Relaxed surfaces of Th13Te12O14 (P-3m1)

Miller indices refer to the conventional cell with roughly a = 4.1 Å, c = 66.5 Å. A slab's termination, or an adsorbate's site, needn't be the most stable one. Unless it was free, the lattice is the bulk crystal's, which may come from another functional.

A (0001) slab (14 O, 12 Te and 13 Th atoms), relaxed in r2SCAN+rVV10 with the first 33 atoms held:
39
Lattice="4.13 0 0 -2.065 3.5767 0 0 0 77.5204" pbc="T T F"
O 2.065 1.192 12.143
Th 0 2.384 12.904
Te 0 0 14.89
Te 2.065 1.192 18.199
Th 0 0 20.185
O 0 2.384 20.946
O 0 0 22.533
Th 0 2.384 23.295
Te 2.065 1.192 25.282
Te 0 0 28.532
Th 0 2.384 30.518
O 2.065 1.192 31.28
O 0 2.384 32.867
Th 2.065 1.192 33.629
Te 0 0 35.615
Te 0 2.384 38.867
Th 2.065 1.192 40.853
O 0 0 41.608
O 2.065 1.192 43.201
Th 0 0 43.955
O 0 2.384 44.708
O 0 0 46.301
Th 0 2.384 47.056
Te 2.065 1.192 49.042
Te 0 0 52.294
Th 0 2.384 54.281
O 2.065 1.192 55.043
O 0 2.384 56.629
Th 2.065 1.192 57.391
Te 0 0 59.377
Te 0 2.384 62.628
Th 2.065 1.192 64.614
O 0 0 65.376
Te 0 0 7.812
Th 2.065 1.192 9.792
O 0 2.384 10.556
O 2.065 1.192 66.963
Th 0 0 67.728
Te 0 2.384 69.708

A (0001) slab (14 O, 12 Te and 13 Th atoms), relaxed in r2SCAN+rVV10 with the first 33 atoms held:
39
Lattice="4.13 0 0 -2.065 3.5767 0 0 0 77.5794" pbc="T T F"
O 0 2.384 12.145
Th 2.065 1.192 12.907
Te 0 0 14.893
Te 0 2.384 18.145
Th 2.065 1.192 20.131
O 0 0 20.886
O 2.065 1.192 22.479
Th 0 0 23.233
O 0 2.384 23.986
O 0 0 25.579
Th 0 2.384 26.334
Te 2.065 1.192 28.32
Te 0 0 31.572
Th 0 2.384 33.559
O 2.065 1.192 34.321
O 0 2.384 35.907
Th 2.065 1.192 36.669
Te 0 0 38.656
Te 0 2.384 41.906
Th 2.065 1.192 43.892
O 0 0 44.654
O 2.065 1.192 46.241
Th 0 0 47.003
Te 0 2.384 48.989
Te 0 0 52.298
Th 2.065 1.192 54.283
O 0 2.384 55.045
O 2.065 1.192 56.63
Th 0 2.384 57.392
Te 0 0 59.377
Te 2.065 1.192 62.687
Th 0 0 64.672
O 0 2.384 65.434
Te 0 0 7.817
Th 0 2.384 9.795
O 2.065 1.192 10.558
O 0 0 67.021
Th 0 2.384 67.784
Te 2.065 1.192 69.762
